Relaxed structures from a DFT study of S on Ge's site in Ge (Fd-3m); at the measured lattice

They can include metastable forms, forms that only their symmetry keeps from distorting, and reference structures, such as a clean host or a free molecule. Many lattices were held, and may come from another functional. Learned potentials proposed many of the starting structures, and made any amorphous part.

A supercell with the defect (63 Ge and 1 S atoms, charge +2), relaxed in r2SCAN:
64
Lattice="-11.3141 0.0001 0 -0.0001 11.3155 0 0 0 -11.3156" pbc="T T T"
Ge -4.973 0.699 -10.607
Ge -10.563 0.752 -10.576
Ge -7.787 3.527 -10.595
Ge -2.13 3.546 -10.6
Ge -10.615 6.342 -10.607
Ge -4.958 6.357 -10.592
Ge -7.769 9.185 -10.6
Ge -2.163 9.152 -10.565
Ge -6.361 2.125 -9.194
Ge -0.746 2.12 -9.186
Ge -3.543 4.948 -9.187
Ge -9.189 4.953 -9.194
Ge -6.367 7.772 -9.187
Ge -0.674 7.767 -9.181
Ge -9.194 10.569 -9.186
Ge -3.548 10.641 -9.181
Ge -7.783 0.718 -7.792
Ge -2.124 0.7 -7.757
Ge -10.597 3.531 -7.792
Ge -4.955 3.535 -7.775
Ge -7.78 6.36 -7.775
Ge -2.14 6.357 -7.772
Ge -10.614 9.191 -7.757
Ge -4.958 9.176 -7.772
Ge -9.177 2.137 -6.379
Ge -3.537 2.126 -6.367
Ge -0.698 4.947 -6.362
Ge -6.359 4.955 -6.37
Ge -9.188 7.778 -6.367
Ge -3.543 7.773 -6.362
Ge -6.368 10.617 -6.362
Ge -0.709 10.606 -6.354
Ge -10.596 0.719 -4.981
Ge -7.769 3.545 -4.96
Ge -2.129 9.186 -4.961
Ge -4.939 0.717 -4.947
Ge -2.136 3.529 -4.943
Ge -10.597 6.376 -4.947
Ge -4.955 6.36 -4.95
Ge -7.786 9.179 -4.943
Ge -6.35 2.137 -3.551
Ge -9.177 4.965 -3.551
Ge -0.655 2.134 -3.549
Ge -3.537 4.954 -3.539
Ge -6.361 7.779 -3.539
Ge -0.745 7.771 -3.535
Ge -3.544 10.57 -3.535
Ge -9.18 10.66 -3.549
Ge -2.155 0.753 -2.167
Ge -10.561 9.161 -2.167
Ge -7.749 0.719 -2.134
Ge -4.938 3.531 -2.132
Ge -10.596 3.566 -2.134
Ge -2.123 6.343 -2.114
Ge -7.783 6.377 -2.132
Ge -4.972 9.192 -2.114
Ge -9.181 2.133 -0.759
Ge -3.544 2.121 -0.668
Ge -6.368 4.947 -0.716
Ge -0.71 4.939 -0.705
Ge -9.194 7.771 -0.668
Ge -3.547 7.768 -0.739
Ge -6.376 10.606 -0.705
S -0.733 10.583 -0.682

A supercell with the defect (63 Ge and 1 S atoms, charge +2), relaxed in HSE06:
64
Lattice="-11.3141 0.0001 0 -0.0001 11.3155 0 0 0 -11.3156" pbc="T T T"
Ge -4.971 0.703 -10.606
Ge -10.563 0.751 -10.575
Ge -7.787 3.527 -10.594
Ge -2.128 3.549 -10.602
Ge -10.612 6.344 -10.606
Ge -4.953 6.362 -10.593
Ge -7.765 9.187 -10.602
Ge -2.158 9.158 -10.571
Ge -6.363 2.125 -9.191
Ge -0.747 2.124 -9.187
Ge -9.189 4.952 -9.191
Ge -3.542 4.95 -9.188
Ge -6.365 7.773 -9.188
Ge -0.672 7.771 -9.186
Ge -9.191 10.568 -9.187
Ge -3.544 10.644 -9.186
Ge -7.784 0.715 -7.788
Ge -2.125 0.703 -7.759
Ge -10.6 3.53 -7.788
Ge -4.956 3.536 -7.774
Ge -7.779 6.359 -7.774
Ge -2.137 6.362 -7.777
Ge -10.611 9.19 -7.759
Ge -4.953 9.178 -7.776
Ge -9.182 2.133 -6.376
Ge -3.539 2.126 -6.366
Ge -0.703 4.949 -6.364
Ge -6.363 4.952 -6.367
Ge -9.189 7.776 -6.366
Ge -3.542 7.774 -6.364
Ge -6.366 10.613 -6.364
Ge -0.709 10.606 -6.361
Ge -10.601 0.713 -4.979
Ge -7.775 3.54 -4.955
Ge -4.956 6.359 -4.95
Ge -2.128 9.187 -4.964
Ge -4.943 0.715 -4.946
Ge -2.136 3.528 -4.942
Ge -10.6 6.372 -4.946
Ge -7.787 9.179 -4.942
Ge -6.354 2.133 -3.547
Ge -0.655 2.133 -3.548
Ge -9.182 4.961 -3.547
Ge -3.539 4.952 -3.539
Ge -6.363 7.777 -3.539
Ge -0.747 7.773 -3.538
Ge -3.542 10.569 -3.538
Ge -9.181 10.661 -3.548
Ge -2.155 0.752 -2.167
Ge -10.562 9.16 -2.166
Ge -7.751 0.713 -2.128
Ge -4.942 3.53 -2.129
Ge -10.601 3.563 -2.128
Ge -2.125 6.345 -2.117
Ge -7.784 6.373 -2.129
Ge -4.97 9.191 -2.117
Ge -9.182 2.133 -0.76
Ge -3.542 2.124 -0.667
Ge -6.366 4.949 -0.711
Ge -0.709 4.946 -0.706
Ge -9.191 7.773 -0.667
Ge -3.543 7.772 -0.742
Ge -6.369 10.606 -0.706
S -0.728 10.588 -0.687

A supercell with the defect (63 Ge and 1 S atoms, charge +2), relaxed in PBEsol:
64
Lattice="-11.3141 0.0001 0 -0.0001 11.3155 0 0 0 -11.3156" pbc="T T T"
Ge -10.566 0.748 -10.581
Ge -4.972 0.701 -10.607
Ge -7.789 3.525 -10.593
Ge -2.13 3.547 -10.6
Ge -10.613 6.343 -10.607
Ge -4.955 6.36 -10.594
Ge -7.767 9.186 -10.6
Ge -2.159 9.156 -10.568
Ge -6.361 2.125 -9.192
Ge -0.745 2.121 -9.189
Ge -9.19 4.954 -9.192
Ge -3.542 4.95 -9.188
Ge -6.365 7.773 -9.188
Ge -0.67 7.77 -9.184
Ge -9.194 10.57 -9.189
Ge -3.545 10.645 -9.184
Ge -7.785 0.716 -7.791
Ge -2.124 0.703 -7.757
Ge -10.598 3.529 -7.791
Ge -4.956 3.536 -7.775
Ge -7.779 6.359 -7.775
Ge -2.139 6.36 -7.775
Ge -10.612 9.192 -7.757
Ge -4.955 9.177 -7.775
Ge -9.18 2.135 -6.378
Ge -3.538 2.126 -6.367
Ge -0.7 4.947 -6.363
Ge -6.362 4.953 -6.368
Ge -9.188 7.777 -6.367
Ge -3.541 7.774 -6.364
Ge -6.367 10.615 -6.363
Ge -0.71 10.606 -6.358
Ge -10.599 0.715 -4.982
Ge -7.774 3.541 -4.956
Ge -4.956 6.359 -4.951
Ge -2.129 9.186 -4.962
Ge -4.941 0.716 -4.946
Ge -2.138 3.527 -4.941
Ge -10.599 6.374 -4.946
Ge -7.787 9.178 -4.941
Ge -6.351 2.134 -3.549
Ge -0.653 2.133 -3.547
Ge -9.18 4.964 -3.549
Ge -3.538 4.954 -3.538
Ge -6.36 7.777 -3.538
Ge -0.744 7.774 -3.536
Ge -3.541 10.571 -3.536
Ge -9.182 10.662 -3.547
Ge -2.151 0.751 -2.165
Ge -10.563 9.165 -2.165
Ge -7.749 0.715 -2.13
Ge -4.939 3.53 -2.13
Ge -10.599 3.566 -2.13
Ge -2.123 6.344 -2.116
Ge -7.785 6.376 -2.131
Ge -4.971 9.192 -2.116
Ge -9.183 2.132 -0.761
Ge -3.541 2.121 -0.669
Ge -6.367 4.947 -0.714
Ge -0.71 4.943 -0.705
Ge -9.193 7.774 -0.669
Ge -3.543 7.772 -0.741
Ge -6.372 10.605 -0.705
S -0.735 10.58 -0.682

A supercell with the defect (63 Ge and 1 S atoms, charge +2), relaxed in RPBE:
64
Lattice="-11.3141 0.0001 0 -0.0001 11.3155 0 0 0 -11.3156" pbc="T T T"
Ge -10.566 0.749 -10.583
Ge -4.972 0.701 -10.608
Ge -7.79 3.525 -10.595
Ge -2.129 3.548 -10.601
Ge -10.613 6.343 -10.608
Ge -4.954 6.361 -10.595
Ge -7.767 9.186 -10.601
Ge -2.16 9.156 -10.568
Ge -6.362 2.124 -9.192
Ge -0.746 2.12 -9.19
Ge -9.19 4.953 -9.192
Ge -3.542 4.95 -9.188
Ge -6.365 7.773 -9.188
Ge -0.671 7.77 -9.184
Ge -9.195 10.569 -9.19
Ge -3.545 10.645 -9.184
Ge -7.785 0.714 -7.791
Ge -2.123 0.702 -7.758
Ge -10.6 3.529 -7.791
Ge -4.955 3.536 -7.775
Ge -7.779 6.36 -7.775
Ge -2.137 6.361 -7.776
Ge -10.612 9.192 -7.758
Ge -4.954 9.178 -7.776
Ge -9.18 2.134 -6.378
Ge -3.538 2.125 -6.366
Ge -0.702 4.947 -6.363
Ge -6.362 4.952 -6.367
Ge -9.189 7.777 -6.366
Ge -3.542 7.773 -6.364
Ge -6.368 10.614 -6.363
Ge -0.711 10.605 -6.358
Ge -10.599 0.715 -4.983
Ge -7.774 3.541 -4.955
Ge -4.955 6.359 -4.951
Ge -2.129 9.186 -4.962
Ge -4.94 0.714 -4.945
Ge -2.136 3.526 -4.94
Ge -10.6 6.375 -4.946
Ge -7.788 9.179 -4.94
Ge -6.351 2.134 -3.549
Ge -0.651 2.132 -3.547
Ge -9.18 4.964 -3.549
Ge -3.538 4.953 -3.538
Ge -6.361 7.777 -3.538
Ge -0.745 7.775 -3.535
Ge -3.54 10.571 -3.535
Ge -9.182 10.664 -3.547
Ge -2.148 0.751 -2.165
Ge -10.563 9.167 -2.165
Ge -7.747 0.715 -2.13
Ge -4.939 3.53 -2.129
Ge -10.599 3.568 -2.13
Ge -2.123 6.344 -2.116
Ge -7.785 6.376 -2.129
Ge -4.97 9.193 -2.116
Ge -9.183 2.131 -0.763
Ge -3.54 2.12 -0.668
Ge -6.368 4.947 -0.713
Ge -0.711 4.943 -0.704
Ge -9.194 7.775 -0.668
Ge -3.544 7.771 -0.741
Ge -6.372 10.605 -0.704
S -0.734 10.582 -0.682
